Relaxed structures: amorphous La64Al24Hf6Zr6 oxide

A learned potential made each cell by melting and quenching, and DFT then relaxed it at 0 K.

A cell of the glass, with its volume free (Al9Hf2La25O61Zr3), relaxed in r2SCAN+rVV10:
100
Lattice="11.4763 0 0 0 11.4763 0 0 0 11.4763" pbc="T T T"
O 3.486 0.97 0.389
La 1.34 11.325 0.365
O 10.493 0.552 0.576
O 6.745 5.625 0.641
O 0.182 9.231 0.639
La 7.496 3.301 0.73
O 3.61 5.539 0.673
La 2.438 7.618 0.671
O 7.471 8.557 0.876
La 8.309 11.048 1.035
La 2.991 3.2 1.199
O 0.754 4.317 1.29
Zr 8.465 6.675 1.288
La 4.452 10.44 1.527
La 10.683 2.5 2.032
O 9.254 4.873 2.102
O 4.383 8.068 2.126
O 8.511 1.727 2.249
O 10.085 7.545 2.191
Al 11.402 8.691 2.284
O 6.383 11.234 2.291
La 5.202 5.865 2.43
O 2.31 10.162 2.382
O 1.45 1.667 2.495
O 1.25 7.556 2.753
O 7.397 6.742 3.079
O 6.501 3.655 3.152
La 11.314 5.705 3.152
O 3.779 3.952 3.382
O 11.084 9.86 3.515
La 6.691 8.898 3.7
O 8.403 10.527 3.747
La 7.278 1.127 4.1
La 1.43 11.274 4.107
Al 5.167 3.251 4.229
O 11.118 3.501 4.247
La 3.167 8.134 4.286
O 4.906 1.562 4.481
O 4.702 9.902 4.546
La 7.887 5.044 4.634
Al 9.902 10.552 4.592
O 10.504 0.745 4.679
O 5.192 6.919 4.706
La 2.021 3.033 4.794
O 9.892 6.249 5.053
Al 10.403 2.328 5.395
O 1.69 5.338 5.378
O 8.775 2.938 5.619
O 1.866 9.591 5.688
O 5.872 3.854 5.774
O 7.533 8.571 5.901
O 2.376 0.961 5.96
O 9.83 9.827 6.185
La 4.557 11.452 6.32
Hf 9.399 7.787 6.358
O 6.936 0.556 6.562
O 0.08 2.59 6.69
O 3.125 3.653 6.701
O 2.96 7.306 6.685
La 11.235 5.041 6.751
O 11.443 7.539 6.814
Al 2.822 5.486 6.863
La 5.696 7.37 6.939
Al 1.489 8.387 6.858
O 7.972 6.105 6.968
Al 4.788 3.739 7.17
La 7.731 2.77 7.757
O 4.546 5.388 7.769
O 5.299 9.543 7.81
La 8.043 10.456 7.777
La 1.298 0.987 8.04
O 5.361 2.487 8.222
O 1.681 5.538 8.27
O 9.217 7.985 8.331
O 9.118 1.105 8.481
O 9.945 4.85 8.636
O 1.737 8.758 8.57
O 3.405 11.414 8.734
Hf 8.385 6.128 9.058
Al 2.044 7.048 9.108
O 7.222 4.519 9.386
Zr 3.892 9.515 9.367
O 6.745 7.384 9.626
O 11.439 11.141 9.608
O 3.66 7.391 9.744
O 0.481 2.336 9.886
La 10.795 8.809 9.948
La 5.2 1.238 10.24
Zr 10.182 1.362 10.193
O 8.406 9.862 10.156
La 5.168 5.431 10.26
O 0.888 6.937 10.433
La 11.304 4.732 10.567
Al 7.011 8.841 10.642
O 5.553 9.926 10.626
O 9.398 6.518 10.836
O 7.445 1.22 10.969
O 2.908 9.697 11.14
O 9.721 3.092 11.226
O 5.1 3.242 11.367

A cell of the glass, with its volume free (Al9Hf3La25O61Zr2), relaxed in r2SCAN+rVV10:
100
Lattice="11.4482 0 0 0 11.4482 0 0 0 11.4482" pbc="T T T"
O 3.193 2.238 0.085
O 3.403 6.538 0.184
O 6.094 6.998 0.444
O 5.342 0.173 0.475
La 1.515 4.042 0.534
Zr 3.355 0.237 0.652
La 1.775 8.339 0.733
La 10.215 0.515 0.785
La 6.804 1.956 0.813
O 11.031 9.384 1.023
O 5.897 4.071 1.138
La 5.989 9.378 1.088
O 1.286 0.178 1.34
O 9.22 3.596 1.419
La 7.932 5.66 1.373
O 3.601 9.701 1.495
O 8.128 11.057 1.652
La 4.557 5.759 2.034
O 0.996 2.826 2.638
O 2.433 5.223 2.747
O 8.943 7.54 2.696
O 3.492 0.843 2.947
O 5.154 7.749 3.04
O 1.476 8.284 3.032
Hf 1.365 0.908 3.186
Al 7.358 11.295 3.18
O 10.651 0.637 3.342
O 6.644 1.467 3.337
La 10.725 9.394 3.273
O 5.784 10.532 3.312
La 10.278 3.483 3.545
O 8.238 4.906 3.868
La 3.548 9.496 3.881
Al 5.001 0.737 4.025
O 10.808 5.597 4.03
La 3.034 3.509 4.198
Hf 9.018 6.675 4.532
O 1.525 10.744 4.465
O 8.353 10.772 4.501
O 5.164 5.315 4.591
Al 5.547 7.049 4.6
La 1.233 6.568 4.673
Al 9.667 0.406 4.851
O 4.784 2.25 4.999
O 10.553 8.03 5.025
O 1.541 1.889 5.146
La 6.826 3.413 5.14
O 7.175 7.486 5.071
O 9.29 2.029 5.353
O 4.613 11.082 5.468
O 4.373 7.884 5.665
O 2.47 4.871 5.924
O 10.699 10.93 5.872
La 6.685 9.572 6.143
Hf 1.107 0.215 6.294
O 10.849 3.939 6.319
O 9.179 6.347 6.736
O 6.947 1.82 6.92
Al 10.023 2.504 6.905
Al 10.633 5.476 7.12
O 0.533 6.602 7.066
La 4.342 5.828 7.217
La 10.608 8.862 7.245
La 4.763 1.22 7.33
O 6.685 4.476 7.285
O 11.339 1.494 7.505
O 1.247 10.032 7.506
La 1.657 3.386 7.59
O 8.479 9.814 7.561
O 2.409 0.965 7.784
O 3.991 3.478 7.873
O 6.271 7.904 7.999
O 5.654 10.514 8.249
O 8.963 2.64 8.279
Al 7.169 3.031 8.324
La 3.264 9.436 8.46
La 7.621 6.134 8.702
O 2.783 7.253 8.699
O 10.901 4.996 8.798
La 8.143 0.181 9.043
Al 6.215 9.152 9.229
Zr 1.017 6.342 9.339
O 6.065 1.95 9.363
O 5.18 5.828 9.441
O 11.341 8.093 9.423
La 0.826 0.513 9.632
O 2.1 4.504 9.637
O 7.38 4.085 9.834
O 10.244 10.896 10.031
La 4.647 3.658 10.129
O 4.83 8.717 10.255
La 9.642 3.724 10.43
O 7.49 9.522 10.361
O 2.594 10.648 10.442
Al 4.781 7.002 10.658
O 8.903 6.262 10.828
O 8.597 1.525 10.948
O 0.061 2.314 10.939
La 9.667 8.5 10.917
O 0.649 6.21 11.342

A cell of the glass, with its volume free (Al10Hf2La26O62Zr2), relaxed in r2SCAN+rVV10:
102
Lattice="11.4978 0 0 0 11.4978 0 0 0 11.4978" pbc="T T T"
La 8.952 1.793 0.215
O 2.105 8.744 0.173
O 4.895 10.158 0.261
O 2.444 3.74 0.393
La 11.452 9.242 0.433
La 4.197 0.642 0.803
La 7.176 10.085 0.83
O 10.776 3.316 0.89
O 11.021 0.228 1.09
O 5.233 3.392 1.268
O 11.36 7.023 1.307
O 3.757 5.893 1.37
La 8.716 6.97 1.419
La 1.04 2.119 1.573
La 3.972 8.444 1.603
Al 3.613 4.173 1.668
O 6.523 8.121 1.92
O 8.582 0.197 1.983
O 7.357 5.181 2.229
O 6.018 0.308 2.429
O 7.65 2.553 2.437
O 9.322 9.2 2.517
Al 6.391 3.751 2.606
O 3.314 10.749 2.664
O 0.514 9.719 2.801
Zr 10.349 11.157 2.916
O 2.863 3.395 3.031
La 9.515 4.009 3.089
Al 7.543 0.955 3.292
O 0.25 3.709 3.643
O 9.77 6.252 3.568
O 0.571 0.737 3.728
La 0.324 7.392 3.698
La 6.159 6.532 3.885
O 5.379 4.188 3.96
O 4.559 8.396 4.022
Hf 1.865 10.728 3.987
Al 8.634 9.217 4.15
O 9.475 1.214 4.188
Al 1.832 4.291 4.153
La 5.208 10.695 4.298
O 7.645 10.682 4.384
O 2.141 5.989 4.499
O 6.788 1.539 4.898
O 8.16 4.222 5.003
O 7.825 7.951 4.987
O 10.021 9.974 4.991
O 1.737 9.153 5.186
O 3.105 0.329 5.325
La 0.026 2.221 5.701
O 1.975 3.447 5.699
La 4.262 2.883 5.782
Al 7.527 2.85 5.857
Hf 8.969 0.148 5.95
La 9.232 6.122 6.022
O 11.273 7.081 5.958
La 3.522 7.65 6.003
O 5.757 6.601 6.183
O 10.743 4.209 6.588
O 4.716 10.012 6.571
O 8.823 2.05 6.797
O 10.744 0.088 6.962
La 0.087 9.141 7.019
Al 3.51 11.265 6.998
O 6.314 3.134 7.115
La 6.717 8.775 7.143
La 1.18 5.353 7.431
O 7.73 10.977 7.377
O 3.701 4.38 7.609
O 4.21 1.226 7.722
O 1.858 7.637 7.664
O 9.141 8.207 7.949
O 2.217 10.616 7.977
La 5.902 5.281 8.136
O 8.388 5.303 8.101
O 4.832 7.775 8.387
O 0.811 2.941 8.637
La 9.794 3.454 8.618
La 6.427 1.199 8.735
O 10.953 5.792 9.07
La 0.699 0.554 9.313
La 9.055 10.293 9.329
La 3.023 3.114 9.533
Zr 9.055 6.736 9.507
La 2.76 8.642 9.491
O 6.721 9.417 9.514
O 11.486 9.79 9.559
O 10.016 1.253 9.689
O 7.019 6.72 9.81
Al 5.827 7.975 9.871
O 2.343 5.92 10.078
O 7.381 3.102 10.298
O 4.959 1.976 10.447
O 4.867 4.702 10.381
O 7.636 0.199 10.647
O 4.543 7.528 10.954
O 9.167 8.486 10.964
O 2.139 1.078 11.089
Al 5.836 3.4 11.053
Al 3.794 5.937 11.068
O 9.405 5.624 11.183
La 0.311 5.349 11.308

A cell of the glass, with its volume free (Al10Hf2La24O59Zr2), relaxed in r2SCAN+rVV10:
97
Lattice="11.3212 0 0 0 11.3212 0 0 0 11.3212" pbc="T T T"
O 7.124 5.29 0.023
La 10.059 2.925 0.073
O 4.122 3.066 0.07
O 7.52 8.572 0.284
La 9.37 10.324 0.298
La 1.561 0.596 0.372
O 1.151 3.076 0.37
La 5.738 1.373 0.819
O 2.461 5.52 0.88
O 3.748 10.943 1.167
O 7.684 2.584 1.267
La 2.808 8.758 1.265
O 0.626 10.052 1.374
O 10.193 7.754 1.49
O 9.318 4.924 1.634
O 10.438 1.618 1.931
Hf 7.367 4.455 1.971
O 5.271 4.855 2.14
La 0.221 5.756 2.095
O 4.771 7.763 2.12
La 3.082 3.58 2.377
Al 11.022 8.989 2.487
O 9.4 10.073 2.457
O 6.48 11.232 2.52
O 1.888 1.305 2.643
O 1.177 7.779 2.681
La 6.996 8.959 2.668
O 7.177 6.362 3.149
Al 0.312 1.887 3.202
O 4.804 2.307 3.301
La 8.492 0.955 3.368
La 3.92 0.197 3.559
O 0.748 3.554 3.615
Zr 5.077 6.379 3.576
O 7.656 3.607 3.827
O 3.11 5.59 3.974
O 11.04 5.817 4.343
O 10.911 9.024 4.314
O 2.715 9.444 4.469
O 10.721 1.146 4.559
O 7.999 9.872 4.583
La 8.741 5.498 4.879
O 5.514 8.002 4.934
La 1.301 7.355 5.081
Al 0.417 4.232 5.246
Al 9.399 9.071 5.185
O 2.572 0.976 5.364
La 6.02 3.006 5.353
O 5.197 5.291 5.381
La 0.808 10.822 5.5
O 5.127 10.792 5.532
O 7.808 1.408 5.705
Al 3.365 5.233 5.799
O 8.911 7.564 5.983
Zr 4.096 9.179 5.951
O 1.581 5.232 6.136
O 10.189 4.272 6.187
O 0.831 2.826 6.442
O 3.67 3.524 6.492
O 3.397 6.991 6.487
Al 2.451 2.215 6.561
O 7.371 4.573 6.735
O 9.815 9.917 6.681
La 7.203 10.62 6.668
La 9.882 2.077 6.819
La 6.044 6.762 7.078
O 2.398 9.884 7.163
O 0.257 7.466 7.619
O 0.338 0.25 7.846
Hf 9.603 8.154 7.927
O 4.796 8.681 7.875
O 2.799 1.449 8.163
La 0.053 5.096 8.249
O 7.541 8.551 8.261
Al 2.036 11.186 8.358
O 8.76 0.554 8.465
O 6.009 11.244 8.57
La 2.552 8.043 8.705
O 9.272 6.355 8.838
Al 10.347 11.127 8.929
O 9.807 3.36 8.968
La 7.685 4.407 8.982
O 5.389 5.371 8.957
La 4.141 3.233 9.077
Al 7.244 0.879 9.344
O 2.312 4.81 9.382
O 10.103 9.434 9.439
O 6.523 2.462 9.497
O 2.168 10.299 9.846
La 5.962 9.339 9.904
O 10.686 0.655 10.47
O 3.941 7.932 10.59
O 11.252 5.317 10.818
O 7.318 0.068 10.896
Al 1.574 4.627 10.954
La 8.996 6.748 11.238
La 4.775 5.858 11.308

A cell of the glass, with its volume free (Al9Hf2La25O61Zr3), relaxed in r2SCAN+rVV10:
100
Lattice="11.5442 0 0 0 11.5442 0 0 0 11.5442" pbc="T T T"
La 10.409 2.47 0.1
O 9.178 8.541 0.166
La 7.178 0.669 0.27
La 10.445 6.655 0.508
Al 7.45 8.603 0.49
O 3.442 8.84 0.622
O 0.588 9.211 0.605
O 4.741 4.971 0.993
O 3.525 2.33 1.073
O 0.19 0.787 1.168
O 6.278 2.769 1.345
O 6.928 7.175 1.45
La 10.13 10.439 1.371
Al 2.048 9.457 1.509
La 2.435 4.437 1.593
O 9.365 4.674 1.552
O 7.2 10.024 1.563
O 8.89 1.408 1.659
O 2.565 11.104 1.867
La 7.044 4.837 2.039
Al 4.863 2.126 2.191
O 0.397 6.184 2.419
La 4.846 10.176 2.394
O 5.659 0.689 2.79
O 1.951 8.71 3.08
O 9.68 8.486 3.211
O 0.999 3.231 3.312
La 1.03 0.793 3.469
O 4.128 3.06 3.5
Al 1.43 7.075 3.49
La 10.542 4.622 3.607
O 2.826 5.997 3.698
O 10.432 11.382 3.657
La 8.309 1.234 3.825
La 7.671 7.801 3.904
O 5.582 5.612 4.029
O 4.56 8.379 4.093
O 8.474 5.614 4.298
O 6.826 3.216 4.458
Al 5.262 3.953 4.483
Al 4.281 6.691 4.468
O 3.717 11.022 4.495
O 9.481 2.919 4.95
Zr 2.737 9.395 4.999
O 1.036 7.64 5.128
La 10.582 9.481 5.124
La 2.179 3.82 5.25
O 1.151 10.588 5.267
O 7.027 0.231 5.488
La 4.953 1.092 5.675
O 8.31 9.106 5.652
O 0.298 5.027 5.768
Zr 7.979 4.406 5.931
O 1.297 1.862 5.984
O 4.449 3.566 5.979
O 3.984 6.566 6.209
Al 0.472 6.627 6.481
La 10.655 2.397 6.909
O 6.991 5.855 6.925
Zr 7.715 10.57 6.943
O 9.749 11.523 6.903
O 10.638 7.577 6.995
O 2.818 9.135 7.008
O 9.479 4.405 7.233
O 6.048 9.562 7.426
O 6.947 3.151 7.494
Al 3.187 7.485 7.469
O 3.923 0.518 7.553
La 1.71 11.455 7.578
La 4.951 4.862 7.827
O 1.689 6.586 7.776
O 6.981 0.313 8.51
La 6.761 7.713 8.541
Al 7.516 1.938 8.646
O 8.767 9.63 8.585
O 9.278 1.93 8.759
Hf 10.178 8.166 8.809
O 0.205 1.064 8.986
O 4.111 7.49 8.96
O 11.434 9.834 8.951
Hf 10.072 11.427 9.011
O 3.378 3.909 9.204
La 4.882 10.702 9.221
La 8.463 4.653 9.31
O 8.744 6.915 9.422
La 1.237 4.874 9.731
O 2.567 10.732 9.744
O 6.103 5.416 9.857
O 11.476 7.186 10
La 1.77 8.574 10.155
O 7.23 2.617 10.262
O 10.46 4.57 10.46
O 6.31 8.735 10.676
La 5.001 3.239 10.821
O 9.421 0.083 10.881
O 4.972 0.693 10.963
O 2.286 6.107 11.307
La 4.681 6.902 11.344
La 2.136 0.916 11.384
O 1.169 3.23 11.463

A cell of the glass, with its volume free (Al9Hf3La25O61Zr2), relaxed in r2SCAN+rVV10:
100
Lattice="11.5668 0 0 0 11.5668 0 0 0 11.5668" pbc="T T T"
O 2.9 3.658 0.096
La 4.396 7.742 0.061
La 9.216 8.191 0.181
Hf 7.1 5.527 0.601
O 6.139 2.129 0.656
O 0.237 7.758 0.698
La 7.013 11.508 0.764
Al 3.91 4.83 0.922
La 10.654 0.604 0.961
O 2.781 6.211 0.987
O 9.028 6.059 1.075
Al 0.972 6.23 1.076
O 10.542 9.945 1.323
O 7.603 9.256 1.682
La 1.222 3.232 1.767
O 5.843 6.628 1.797
O 10.32 2.994 1.865
La 2.949 11.042 1.889
O 5.147 0.12 2.131
O 7.354 4.169 2.137
Al 0.04 8.792 2.125
Al 5.975 2.975 2.156
O 4.462 8.96 2.204
O 4.559 4.047 2.346
O 8.608 0.371 2.375
O 1.058 1.014 2.56
O 0.603 5.543 2.684
O 1.575 9.299 2.674
Hf 6.257 8.303 2.886
O 10.45 8.119 3.27
La 9.624 5.977 3.533
La 8.899 2.344 3.701
O 6.319 2.423 3.789
La 9.101 10.032 3.805
O 7.702 7.121 4.03
La 6.119 5.171 4.217
La 3.088 8.526 4.274
O 6.618 9.775 4.281
La 5.555 0.326 4.396
O 5.133 7.358 4.44
O 2.925 11.393 4.486
Hf 1.099 1.137 4.624
O 11.087 2.542 4.839
O 2.211 2.868 4.759
O 11.104 11.133 4.803
La 1.206 5.074 4.965
O 8.385 4.057 5.173
O 7.893 0.668 5.469
O 2.537 6.706 5.555
O 10.642 5.926 5.777
La 6.389 8.38 6.195
O 8.723 9.485 6.202
O 4.777 1.456 6.391
O 5.618 4.696 6.389
O 3.941 9.16 6.395
Al 11.338 10.927 6.569
O 1.124 0.553 6.653
La 6.97 2.591 6.785
La 10.535 3.656 6.811
Al 8.201 11.123 6.827
La 3.559 3.427 6.945
La 3.328 11.298 6.967
O 6.404 10.451 7.219
O 1.217 4.483 7.293
La 9.97 7.812 7.31
O 0.167 9.37 7.334
O 9.904 0.019 7.389
La 3.14 7.312 7.737
O 7.606 7.397 8.085
O 8.847 2.938 8.17
O 7.679 0.568 8.416
O 5.611 3.09 8.629
O 3.735 5.229 8.602
O 2.659 2.387 8.904
La 6.127 5.302 8.91
Al 6.441 10.99 8.885
O 11.259 2.484 8.963
Zr 9.574 1.202 9.102
O 5.123 7.866 9.115
O 2.199 10.933 9.051
O 1.663 7.148 9.423
Al 6.836 8.199 9.472
La 1.666 4.709 9.634
O 10.135 8.187 9.605
O 4.958 11.503 9.661
Zr 1.183 1.253 9.772
La 0.618 9.146 9.913
O 7.156 9.846 10.021
O 11.153 11.501 10.056
Al 3.418 10.952 10.299
La 4.577 2.404 10.512
O 7.763 4.573 10.542
O 7.034 7.266 10.947
O 8.965 1.394 11.021
O 2.801 0.721 11.258
La 9.8 3.829 11.35
O 5.16 5.126 11.27
O 3.102 9.579 11.283
O 0.488 2.183 11.422
O 0.303 5.006 11.565
